Relaxed structures from a DFT study of N on O's site in amorphous In-Ga-Zn oxide (In:Ga:Zn = 2:2:1)

They can include metastable forms and reference structures, such as a clean host or a free molecule. Learned potentials proposed many of the starting structures, and made any amorphous part.

A periodic cell (Ga28In28NO97Zn14, charge +1), relaxed in r2SCAN:
168
Lattice="12.8194 0 0 0 12.8194 0 0 0 12.8194" pbc="T T T"
Zn 3.663 11.789 0.129
O 4.944 2.584 0.34
O 10.794 2.03 0.536
Ga 11.917 5.157 0.631
O 3.479 9.835 0.595
O 0.425 6.473 0.702
O 12.254 9.309 0.739
In 1.406 9.763 0.667
O 10.609 6.492 0.773
O 7.87 7.716 0.823
O 5.333 12.653 0.783
O 8.374 4.162 1.043
Zn 9.039 9.437 1.019
In 0.389 0.104 1.172
O 2.476 4.051 1.201
Ga 6.638 11.368 1.165
In 9.56 0.254 1.413
In 2.478 6.209 1.355
O 11.32 11.851 1.35
Ga 11.678 7.772 1.593
O 2.182 11.844 1.64
O 6.982 1.594 1.815
In 8.815 6.052 1.761
O 3.152 1.576 1.939
O 8.367 11.35 1.883
Ga 5.112 1.394 2.042
O 11.851 4.278 2.199
O 4.894 7.647 2.225
O 2.132 8.32 2.178
O 5.799 10.149 2.156
Zn 6.692 8.384 2.314
Ga 4.073 9.288 2.302
Ga 11.382 2.503 2.441
O 10.289 8.844 2.4
O 0.074 1.447 2.652
In 7.248 3.42 2.737
Ga 3.1 3.432 2.849
Zn 11.339 10.534 2.858
Ga 2.889 0.031 3.011
O 9.843 1.538 2.956
O 7.034 5.596 3.134
O 3.324 5.469 3.242
O 5.04 3 3.269
O 12.409 7.285 3.279
O 4.68 0.134 3.534
Zn 5.21 6.225 3.48
O 9.783 6.101 3.606
Ga 0.973 8.452 3.642
O 0.314 10.17 3.732
O 7.817 8.895 3.837
Zn 8.273 10.825 3.845
O 3.855 10.116 4.043
In 11.853 5.256 4.114
O 8.571 3.744 4.276
O 2.427 2.703 4.419
O 11.584 2.973 4.432
In 9.833 8.099 4.368
O 10.141 10.739 4.402
O 1.885 12.739 4.488
In 0.482 1.604 4.758
Ga 8.164 5.503 4.795
Ga 2.506 6.09 4.827
O 6.952 11.779 4.833
O 2.171 7.916 4.942
Ga 5.126 11.397 4.916
In 9.697 2.177 4.966
In 4.897 1.861 5.078
O 0.969 5.161 5.061
O 5.202 7.336 5.138
Ga 0.817 11.365 5.071
O 12.259 12.591 5.317
Ga 3.961 8.75 5.376
O 6.937 1.828 5.659
O 8.483 7.05 5.74
In 6.991 8.524 5.823
Ga 10.657 11.857 5.788
O 9.357 0.329 5.857
O 6.796 4.846 5.988
O 11.123 5.457 6.036
O 11.14 8.392 5.97
Ga 7.519 0.133 6.139
O 3.535 5.311 6.127
O 4.784 12.8 6.127
O 5.323 9.882 6.189
In 2.113 3.723 6.326
O 1.433 10.524 6.586
O 0.305 2.66 6.675
O 3.871 2.488 6.832
Zn 7.554 3.333 6.792
O 8.369 9.832 6.76
O 9.621 3.087 6.925
Zn 11.537 3.787 6.856
In 5.335 5.918 6.934
O 3.379 8.294 7.115
Ga 10.07 9.315 7.172
O 1.852 0.457 7.349
O 11.011 10.899 7.337
In 11.586 6.844 7.446
Ga 1.682 8.863 7.423
Ga 3.684 0.593 7.453
O 6.407 7.543 7.78
N 7.379 12.645 8.054
Ga 1.818 11.582 8.226
Zn 0.324 1.382 8.258
O 0.341 7.966 8.319
O 11.26 0.886 8.435
O 2.231 4.239 8.405
O 9.968 7.922 8.437
In 4.855 8.937 8.414
Zn 7.758 10.725 8.354
O 11.905 4.929 8.646
O 3.672 11.838 8.608
In 9.582 2.024 8.681
O 7.318 2.769 8.698
Zn 8.069 7.135 8.78
In 4.019 3.308 8.888
O 5.426 4.851 8.89
O 4.609 1.343 9.029
O 1.965 9.858 9.024
O 8.501 0.266 9.053
Ga 6.503 1.133 9.09
In 11.288 11.781 9.248
O 6.267 10.05 9.348
O 8.591 5.287 9.398
O 0.577 12.277 9.442
Ga 0.704 4.332 9.451
O 9.322 10.593 9.589
O 3.922 7.664 9.828
O 0.39 2.572 9.883
Ga 7.045 4.396 9.904
Ga 0.611 9.078 9.959
Ga 4.299 12.462 10.237
In 10.522 5.193 10.273
O 11.901 9.95 10.427
O 10.035 2.937 10.524
In 3.393 5.796 10.543
In 10.084 8.728 10.522
O 6.119 0.149 10.639
O 1.33 5.584 10.613
O 8.205 7.839 10.638
O 11.356 7.05 10.788
O 3.78 3.754 11.013
Ga 6.078 10.174 11.14
Zn 1.299 12.809 11.104
O 4.326 10.822 11.195
In 8.873 11.87 11.183
O 7.096 3.069 11.342
O 10.954 12.477 11.302
In 11.907 2.201 11.482
O 6.419 5.622 11.453
O 1.456 8.57 11.544
O 3.178 0.432 11.552
Zn 0.31 6.877 11.582
In 3.674 8.574 11.698
O 11.705 4.335 11.867
Ga 7.04 7.299 11.925
O 5.757 8.587 11.991
Zn 5.487 4.158 12.213
O 9.88 10.082 12.258
Ga 11.593 10.865 12.338
O 7.259 10.983 12.251
O 8.482 0.752 12.437
In 6.412 1.265 12.369
O 0.868 1.49 12.442
In 9.017 2.89 12.383
O 0.585 11.446 12.394
O 3.53 6.601 12.476
In 2.835 2.452 12.627

A periodic cell (Ga28In28NO97Zn14, charge +1), relaxed in HSE06:
168
Lattice="12.8194 0 0 0 12.8194 0 0 0 12.8194" pbc="T T T"
Zn 3.667 11.797 0.137
O 4.939 2.577 0.32
O 10.804 2.041 0.521
O 3.465 9.833 0.592
Ga 11.911 5.174 0.652
O 0.433 6.464 0.703
In 1.403 9.751 0.652
O 10.616 6.507 0.805
O 7.871 7.698 0.821
O 12.261 9.302 0.75
O 5.347 12.661 0.783
O 8.403 4.154 1.039
Zn 9.061 9.418 1.035
Ga 6.648 11.373 1.147
In 0.39 0.099 1.168
O 2.493 4.049 1.197
In 9.581 0.245 1.408
In 2.463 6.203 1.369
O 11.326 11.848 1.355
Ga 11.684 7.781 1.62
O 2.184 11.861 1.639
O 6.964 1.619 1.805
In 8.818 6.041 1.753
O 3.156 1.582 1.936
O 8.367 11.359 1.874
Ga 5.108 1.4 2.042
O 5.803 10.144 2.111
O 11.859 4.278 2.207
O 4.898 7.654 2.237
O 2.129 8.325 2.172
Zn 6.693 8.389 2.307
Ga 4.08 9.292 2.296
Ga 11.381 2.504 2.433
O 10.302 8.847 2.432
O 0.052 1.429 2.644
In 7.256 3.422 2.717
O 9.84 1.544 2.935
Ga 3.097 3.427 2.851
Zn 11.346 10.542 2.889
Ga 2.893 0.04 3.012
O 7.031 5.574 3.117
O 3.313 5.471 3.24
O 5.028 2.989 3.288
O 12.436 7.278 3.282
O 4.681 0.147 3.532
Zn 5.205 6.222 3.472
O 9.775 6.088 3.597
Ga 0.99 8.458 3.644
O 7.817 8.9 3.839
O 0.321 10.167 3.758
Zn 8.269 10.834 3.846
O 3.882 10.109 4.039
In 11.873 5.257 4.115
O 8.552 3.717 4.271
O 2.362 2.725 4.394
O 11.577 2.971 4.421
In 9.808 8.073 4.369
O 10.134 10.78 4.406
O 1.873 12.748 4.473
In 0.47 1.609 4.745
Ga 8.153 5.483 4.775
Ga 2.516 6.091 4.835
O 2.197 7.916 4.931
Ga 5.133 11.385 4.942
O 6.952 11.785 4.859
In 9.705 2.178 4.953
In 4.926 1.834 5.082
O 0.975 5.179 5.07
O 5.207 7.319 5.143
Ga 0.824 11.377 5.081
O 12.266 12.598 5.326
Ga 3.976 8.742 5.374
O 6.927 1.807 5.708
O 8.459 7.032 5.712
O 9.366 0.345 5.845
In 6.989 8.511 5.818
Ga 10.664 11.872 5.795
O 6.813 4.821 5.981
O 11.149 5.478 6.026
O 11.101 8.397 5.958
O 3.539 5.309 6.133
O 4.741 12.788 6.123
Ga 7.544 0.125 6.165
O 5.34 9.861 6.175
In 2.11 3.719 6.304
O 1.429 10.54 6.598
O 0.299 2.671 6.658
O 3.86 2.487 6.797
Zn 7.578 3.32 6.805
O 8.346 9.803 6.78
O 9.639 3.063 6.93
Zn 11.53 3.802 6.852
In 5.357 5.88 6.91
O 3.383 8.316 7.117
Ga 10.055 9.322 7.172
O 10.983 10.908 7.344
O 1.836 0.468 7.359
In 11.592 6.867 7.429
Ga 1.693 8.889 7.432
Ga 3.664 0.614 7.451
O 6.409 7.502 7.772
N 7.423 12.655 8.085
Zn 0.303 1.392 8.25
Ga 1.81 11.601 8.239
O 0.343 7.984 8.301
O 2.227 4.222 8.384
O 9.981 7.921 8.429
In 4.872 8.847 8.432
Zn 7.736 10.714 8.368
O 11.253 0.873 8.451
O 11.902 4.955 8.638
O 3.645 11.893 8.634
In 9.591 2.016 8.7
O 7.363 2.75 8.716
O 5.475 4.809 8.849
Zn 8.088 7.12 8.779
In 4.021 3.335 8.868
O 8.52 0.251 9.047
O 4.618 1.383 9.001
O 1.962 9.872 9.029
Ga 6.495 1.137 9.075
O 6.225 10.035 9.338
In 11.281 11.776 9.257
Ga 0.702 4.343 9.417
O 8.608 5.278 9.41
O 0.563 12.271 9.453
O 9.309 10.58 9.6
O 0.37 2.598 9.878
Ga 7.065 4.383 9.902
O 3.909 7.635 9.855
Ga 0.61 9.088 9.953
In 10.532 5.201 10.264
Ga 4.291 12.483 10.251
O 11.896 9.939 10.423
O 10.053 2.944 10.534
In 10.079 8.726 10.518
O 6.097 0.187 10.635
O 1.303 5.592 10.589
In 3.343 5.798 10.593
O 8.208 7.836 10.631
O 11.335 7.051 10.798
O 3.772 3.777 10.997
Ga 6.063 10.179 11.129
Zn 1.285 12.807 11.113
O 4.325 10.841 11.208
In 8.882 11.849 11.195
O 10.935 12.424 11.308
O 7.111 3.068 11.353
O 6.432 5.618 11.445
In 11.939 2.281 11.507
O 1.454 8.568 11.532
O 3.165 0.446 11.555
Zn 0.292 6.879 11.587
In 3.676 8.572 11.71
O 11.694 4.374 11.881
Ga 7.044 7.297 11.913
O 5.756 8.583 11.963
Zn 5.486 4.15 12.185
O 7.248 10.998 12.224
O 9.883 10.05 12.266
Ga 11.588 10.852 12.34
In 6.42 1.268 12.373
O 0.867 1.499 12.447
In 9.025 2.875 12.38
O 0.579 11.438 12.406
O 8.487 0.744 12.452
O 3.505 6.617 12.499
In 2.843 2.445 12.638

A periodic cell (Ga28In28NO97Zn14, net moment 1 μB), relaxed in r2SCAN:
168
Lattice="12.8194 0 0 0 12.8194 0 0 0 12.8194" pbc="T T T"
Zn 3.668 11.778 0.098
O 4.964 2.536 0.327
O 10.828 2.089 0.558
In 1.406 9.758 0.642
O 3.477 9.835 0.574
Ga 11.977 5.165 0.659
O 0.458 6.509 0.709
O 10.624 6.459 0.788
O 7.871 7.681 0.827
O 12.252 9.33 0.784
O 5.335 12.63 0.774
Zn 9.03 9.417 0.999
O 8.36 4.126 1.1
In 0.364 0.109 1.161
O 2.497 4.077 1.172
Ga 6.637 11.344 1.164
In 2.533 6.237 1.328
O 11.306 11.862 1.374
In 9.531 0.23 1.519
Ga 11.682 7.764 1.593
O 2.155 11.841 1.618
In 8.819 6.02 1.783
O 3.117 1.595 1.906
O 6.965 1.564 1.901
O 8.367 11.295 1.886
Ga 5.1 1.391 2.02
O 5.79 10.108 2.133
O 11.901 4.287 2.225
O 4.875 7.607 2.213
O 2.143 8.332 2.175
Zn 6.68 8.348 2.303
Ga 4.061 9.26 2.275
Ga 11.391 2.518 2.446
O 10.275 8.819 2.394
O 0.076 1.45 2.656
In 7.262 3.367 2.833
Ga 3.097 3.45 2.824
Zn 11.338 10.503 2.842
Ga 2.831 0.052 2.976
O 9.844 1.575 2.988
O 5.002 3.027 3.226
O 3.311 5.472 3.243
O 7.041 5.571 3.181
O 12.415 7.282 3.286
O 4.614 0.135 3.476
Zn 5.215 6.203 3.495
O 9.797 6.095 3.622
Ga 0.979 8.452 3.637
O 0.299 10.16 3.742
O 7.804 8.841 3.834
Zn 8.264 10.76 3.833
O 3.825 10.087 4.011
In 11.852 5.253 4.144
O 8.618 3.758 4.336
O 2.469 2.691 4.423
O 11.595 2.975 4.442
In 9.836 8.09 4.372
O 10.13 10.72 4.389
O 1.839 12.74 4.469
O 6.873 11.775 4.62
In 0.473 1.609 4.769
Ga 8.166 5.501 4.843
Ga 2.495 6.075 4.832
Ga 5.072 11.378 4.828
O 2.167 7.902 4.942
In 4.768 1.876 5.017
In 9.73 2.176 5.024
O 0.97 5.132 5.078
O 5.198 7.324 5.143
Ga 0.767 11.373 5.072
O 12.206 12.604 5.312
Ga 3.959 8.739 5.365
O 6.859 1.885 5.464
O 9.248 0.301 5.791
O 8.499 7.053 5.767
In 6.994 8.521 5.837
Ga 10.595 11.862 5.78
Ga 7.361 0.159 5.917
O 6.802 4.853 6.041
O 11.141 8.386 5.976
O 4.706 12.787 6.021
O 3.526 5.313 6.138
O 11.117 5.433 6.069
O 5.326 9.889 6.144
In 2.128 3.704 6.359
O 1.405 10.538 6.58
O 0.303 2.654 6.685
O 8.37 9.848 6.744
O 3.892 2.478 6.844
Zn 7.496 3.258 6.772
Zn 11.524 3.775 6.929
O 9.615 3.036 6.995
In 5.321 5.922 6.961
O 3.381 8.342 7.113
Ga 10.062 9.324 7.167
O 10.996 10.914 7.322
O 1.893 0.475 7.37
Ga 1.676 8.881 7.424
Ga 3.742 0.562 7.455
In 11.577 6.843 7.458
N 7.042 12.571 7.713
O 6.4 7.556 7.78
Ga 1.816 11.592 8.214
Zn 0.319 1.375 8.269
O 0.34 7.964 8.307
Zn 7.8 10.889 8.312
O 11.232 0.883 8.399
O 2.278 4.166 8.428
O 9.962 7.937 8.44
In 4.878 9.025 8.388
O 3.692 11.766 8.563
O 7.235 2.781 8.664
O 11.934 4.943 8.67
In 9.578 2.029 8.805
Zn 8.057 7.134 8.789
In 4.078 3.223 8.914
O 5.364 4.886 8.946
O 4.674 1.267 9.014
O 1.927 9.872 9.026
Ga 6.716 0.978 9.123
O 6.351 10.06 9.327
In 11.276 11.8 9.255
O 8.591 5.291 9.409
O 0.569 12.303 9.422
Ga 0.752 4.343 9.468
O 9.324 10.677 9.567
O 8.479 0.612 9.765
O 3.966 7.7 9.782
O 0.385 2.584 9.884
Ga 7.052 4.362 9.884
Ga 0.588 9.061 9.956
Ga 4.285 12.45 10.196
In 10.544 5.231 10.305
O 11.893 9.962 10.409
O 1.437 5.64 10.543
In 3.526 5.793 10.488
In 10.073 8.766 10.503
O 10.08 3.067 10.606
O 6.068 0.046 10.661
O 8.229 7.819 10.65
O 11.385 7.088 10.785
O 3.804 3.726 11.025
Ga 6.11 10.21 11.113
Zn 1.276 12.809 11.1
O 4.319 10.783 11.151
In 8.897 11.957 11.217
O 10.999 12.476 11.34
O 7.103 3.06 11.355
O 3.163 0.403 11.526
In 11.95 2.292 11.532
O 6.405 5.618 11.456
O 1.453 8.579 11.535
Zn 0.36 6.836 11.565
In 3.687 8.603 11.643
O 11.902 4.422 11.846
Ga 7.035 7.298 11.92
O 5.779 8.612 11.968
Zn 5.521 4.125 12.225
In 6.415 1.217 12.332
O 9.891 10.071 12.254
Ga 11.586 10.878 12.337
O 7.291 10.977 12.26
O 0.884 1.495 12.446
In 9.001 2.86 12.426
O 3.555 6.627 12.429
O 0.579 11.441 12.388
O 8.474 0.764 12.603
In 2.85 2.449 12.612

A periodic cell (Ga28In28NO97Zn14, net moment 1 μB), relaxed in HSE06:
168
Lattice="12.8194 0 0 0 12.8194 0 0 0 12.8194" pbc="T T T"
Zn 3.673 11.787 0.105
O 4.956 2.532 0.309
O 10.842 2.107 0.542
In 1.403 9.747 0.629
O 3.463 9.834 0.572
Ga 11.972 5.181 0.678
O 0.466 6.502 0.71
O 10.633 6.476 0.817
O 7.875 7.665 0.824
O 12.261 9.324 0.8
O 5.348 12.636 0.779
Zn 9.055 9.397 1.012
O 8.387 4.124 1.091
Ga 6.646 11.346 1.145
In 0.366 0.107 1.155
O 2.508 4.075 1.171
In 2.517 6.23 1.338
O 11.315 11.859 1.38
In 9.553 0.215 1.514
Ga 11.69 7.773 1.622
O 2.156 11.859 1.617
In 8.825 6.011 1.774
O 3.118 1.601 1.903
O 6.945 1.594 1.885
O 8.367 11.3 1.877
Ga 5.091 1.398 2.022
O 5.795 10.101 2.091
O 11.906 4.287 2.232
O 4.88 7.614 2.224
O 2.142 8.337 2.171
Zn 6.682 8.351 2.292
Ga 4.066 9.263 2.269
Ga 11.392 2.517 2.436
O 10.288 8.821 2.426
O 0.063 1.439 2.648
Ga 3.095 3.447 2.827
In 7.262 3.378 2.804
Zn 11.347 10.511 2.874
Ga 2.831 0.063 2.978
O 9.851 1.569 2.967
O 4.991 3.021 3.24
O 3.302 5.474 3.239
O 7.037 5.554 3.163
O 12.443 7.274 3.29
O 4.609 0.154 3.48
Zn 5.209 6.201 3.488
O 9.792 6.081 3.612
Ga 0.997 8.457 3.64
O 7.805 8.84 3.836
O 0.306 10.156 3.77
Zn 8.259 10.761 3.828
O 3.853 10.078 4.012
In 11.873 5.252 4.143
O 8.598 3.733 4.322
O 2.433 2.699 4.409
O 11.588 2.972 4.434
In 9.813 8.06 4.373
O 10.122 10.763 4.391
O 1.824 12.748 4.456
O 6.867 11.772 4.635
In 0.465 1.614 4.757
Ga 8.153 5.48 4.82
Ga 2.505 6.072 4.837
O 2.191 7.897 4.932
Ga 5.074 11.364 4.86
In 4.782 1.855 5.02
In 9.732 2.176 5.005
O 0.981 5.135 5.078
O 5.202 7.306 5.15
Ga 0.771 11.385 5.084
O 12.211 12.612 5.323
Ga 3.972 8.727 5.365
O 6.846 1.868 5.492
O 8.477 7.031 5.741
O 9.249 0.318 5.783
In 6.991 8.503 5.83
Ga 10.597 11.881 5.785
Ga 7.372 0.153 5.924
O 6.815 4.828 6.03
O 11.105 8.389 5.963
O 4.676 12.776 6.025
O 3.531 5.309 6.144
O 11.151 5.458 6.057
O 5.339 9.864 6.138
In 2.129 3.696 6.343
O 1.4 10.556 6.595
O 0.301 2.662 6.669
O 3.885 2.477 6.821
Zn 7.518 3.243 6.774
O 8.35 9.816 6.757
Zn 11.517 3.788 6.915
In 5.341 5.88 6.944
O 9.635 3.012 6.992
O 3.382 8.36 7.117
Ga 10.051 9.331 7.162
O 10.966 10.925 7.326
O 1.882 0.49 7.382
In 11.584 6.866 7.446
Ga 1.687 8.907 7.435
Ga 3.732 0.58 7.462
N 7.055 12.569 7.724
O 6.402 7.514 7.77
Ga 1.81 11.614 8.227
Zn 0.298 1.381 8.262
O 0.342 7.983 8.292
Zn 7.784 10.861 8.323
O 11.219 0.869 8.418
O 2.274 4.152 8.412
O 9.976 7.94 8.431
In 4.899 8.934 8.401
O 3.665 11.82 8.595
O 7.289 2.768 8.673
O 11.931 4.966 8.659
In 9.583 2.024 8.819
Zn 8.077 7.123 8.789
In 4.076 3.241 8.903
O 5.408 4.845 8.913
O 4.691 1.302 9
O 1.926 9.888 9.031
Ga 6.726 0.984 9.132
O 6.313 10.043 9.321
In 11.268 11.792 9.266
Ga 0.746 4.352 9.434
O 8.607 5.287 9.421
O 0.554 12.301 9.431
O 9.319 10.669 9.579
O 8.484 0.613 9.782
O 3.956 7.672 9.808
O 0.361 2.608 9.878
Ga 7.07 4.352 9.879
Ga 0.589 9.073 9.95
Ga 4.282 12.476 10.211
In 10.552 5.234 10.292
O 11.89 9.952 10.404
O 1.407 5.645 10.522
In 3.471 5.796 10.533
In 10.07 8.767 10.501
O 10.094 3.074 10.611
O 8.23 7.826 10.641
O 6.054 0.086 10.669
O 11.362 7.086 10.79
O 3.791 3.75 11.015
Ga 6.099 10.212 11.107
Zn 1.264 12.806 11.109
O 4.323 10.801 11.166
In 8.898 11.958 11.215
O 10.979 12.432 11.347
O 7.117 3.058 11.361
O 3.152 0.417 11.531
O 6.423 5.615 11.451
O 1.452 8.577 11.525
In 11.977 2.359 11.551
Zn 0.338 6.837 11.568
In 3.691 8.605 11.655
O 11.885 4.457 11.861
Ga 7.04 7.296 11.908
O 5.78 8.606 11.948
Zn 5.518 4.119 12.196
O 7.286 10.994 12.234
In 6.426 1.225 12.348
O 9.897 10.039 12.261
Ga 11.579 10.867 12.343
O 0.882 1.504 12.448
In 9.012 2.849 12.421
O 3.53 6.642 12.449
O 0.571 11.434 12.4
O 8.482 0.764 12.622
In 2.855 2.445 12.623

A periodic cell (Ga28In28NO97Zn14, charge -1), relaxed in r2SCAN:
168
Lattice="12.8194 0 0 0 12.8194 0 0 0 12.8194" pbc="T T T"
Zn 3.695 11.783 0.103
O 4.941 2.547 0.368
O 10.876 2.092 0.588
In 1.421 9.728 0.619
O 3.49 9.843 0.567
Ga 12.068 5.13 0.698
O 0.501 6.534 0.732
O 10.676 6.402 0.793
O 7.894 7.659 0.848
O 5.355 12.635 0.798
O 12.271 9.336 0.874
Zn 9.046 9.4 1.008
O 8.373 4.127 1.121
Ga 6.666 11.343 1.144
In 0.383 0.115 1.16
O 2.504 4.086 1.173
In 2.582 6.249 1.309
O 11.327 11.847 1.395
In 9.57 0.208 1.558
Ga 11.715 7.721 1.607
O 2.172 11.845 1.63
In 8.866 6.005 1.798
O 3.101 1.603 1.939
O 8.386 11.276 1.9
Ga 5.075 1.411 2.041
O 6.926 1.596 1.956
O 5.813 10.105 2.117
O 4.876 7.603 2.2
O 2.175 8.34 2.181
O 11.95 4.279 2.275
Zn 6.69 8.333 2.317
Ga 4.076 9.268 2.268
O 10.278 8.766 2.393
Ga 11.398 2.512 2.456
O 0.064 1.415 2.683
In 7.238 3.418 2.818
Ga 3.054 3.45 2.843
Zn 11.382 10.443 2.823
Ga 2.834 0.053 2.993
O 9.821 1.596 2.987
O 7.013 5.605 3.208
O 4.962 3.053 3.266
O 3.269 5.491 3.261
O 12.44 7.256 3.306
O 4.621 0.141 3.502
Zn 5.176 6.214 3.516
O 9.81 6.096 3.645
Ga 0.995 8.438 3.631
O 0.329 10.148 3.751
Zn 8.283 10.767 3.843
O 7.795 8.857 3.851
O 3.844 10.101 3.999
In 11.819 5.22 4.217
O 8.588 3.811 4.325
O 2.363 2.742 4.428
In 9.822 8.088 4.373
O 10.159 10.672 4.373
O 11.567 2.956 4.456
O 1.882 12.744 4.506
O 6.913 11.791 4.658
In 0.453 1.602 4.791
Ga 5.096 11.403 4.808
Ga 8.106 5.516 4.889
Ga 2.458 6.074 4.862
In 4.86 1.899 5.042
In 9.659 2.21 4.995
O 2.165 7.914 4.963
O 5.203 7.36 5.138
Ga 0.822 11.356 5.074
O 0.917 5.186 5.197
O 12.248 12.562 5.3
Ga 3.961 8.763 5.365
O 6.936 1.914 5.497
O 9.334 0.287 5.785
O 8.479 7.075 5.777
Ga 10.652 11.806 5.757
In 6.991 8.564 5.867
Ga 7.342 0.161 5.989
O 11.132 8.322 5.981
O 4.825 12.8 6.048
O 6.776 4.889 6.132
O 3.525 5.317 6.137
O 11.016 5.324 6.133
O 5.315 9.937 6.14
In 2.124 3.689 6.387
O 1.445 10.491 6.569
O 0.278 2.619 6.718
O 3.919 2.453 6.816
O 8.389 9.888 6.751
Zn 7.461 3.296 6.906
O 9.514 2.896 7.042
In 5.275 6.032 6.999
Zn 11.437 3.685 7.067
O 3.415 8.335 7.113
Ga 10.066 9.291 7.164
O 11.028 10.857 7.314
O 1.935 0.394 7.368
Ga 3.768 0.521 7.436
Ga 1.68 8.814 7.391
In 11.557 6.778 7.462
N 7.49 0.038 7.821
O 6.38 7.667 7.788
In 9.384 1.128 8.164
Ga 1.873 11.518 8.219
O 11.332 0.692 8.337
Zn 0.385 1.337 8.286
O 0.345 7.896 8.272
Zn 7.855 10.994 8.297
O 2.343 4.045 8.439
In 4.826 9.233 8.389
O 9.956 7.934 8.454
O 3.767 11.612 8.532
O 6.684 2.929 8.725
O 11.971 4.91 8.683
Zn 8.013 7.167 8.796
In 4.258 3.216 8.875
O 4.556 1.175 9.023
O 5.21 5.11 8.997
O 1.916 9.796 9.008
Ga 6.763 1.069 9.229
O 6.406 10.17 9.305
In 11.413 11.67 9.304
O 8.538 5.326 9.398
O 0.663 12.262 9.447
Ga 0.82 4.312 9.46
O 9.373 10.765 9.599
O 4.019 7.823 9.777
O 0.409 2.555 9.875
Ga 7.028 4.426 9.963
Ga 0.617 8.935 9.953
O 8.52 1.011 10.07
Ga 4.303 12.433 10.183
In 10.549 5.198 10.301
O 1.518 5.723 10.385
In 3.607 5.838 10.389
O 11.94 9.875 10.405
In 10.085 8.756 10.515
O 6.071 0.104 10.691
O 8.217 7.867 10.654
O 10.146 3.215 10.765
O 11.39 7.051 10.775
O 3.838 3.722 11.014
Ga 6.179 10.218 11.099
Zn 1.297 12.811 11.132
O 4.379 10.788 11.152
In 8.925 12.09 11.201
O 7.07 3.113 11.432
O 11.04 12.428 11.362
O 3.184 0.377 11.543
In 11.97 2.379 11.541
O 6.398 5.649 11.477
Zn 0.377 6.705 11.557
O 1.472 8.526 11.555
In 3.73 8.605 11.656
O 12.216 4.489 11.85
Ga 7.055 7.315 11.941
O 5.825 8.651 12.006
Zn 5.464 4.151 12.236
O 7.346 11.018 12.243
O 9.932 10.014 12.273
In 6.421 1.254 12.377
O 0.9 1.501 12.449
In 9.002 2.847 12.419
O 3.604 6.601 12.392
Ga 11.584 10.869 12.394
O 0.584 11.421 12.406
In 2.858 2.468 12.584
O 8.465 0.77 12.718
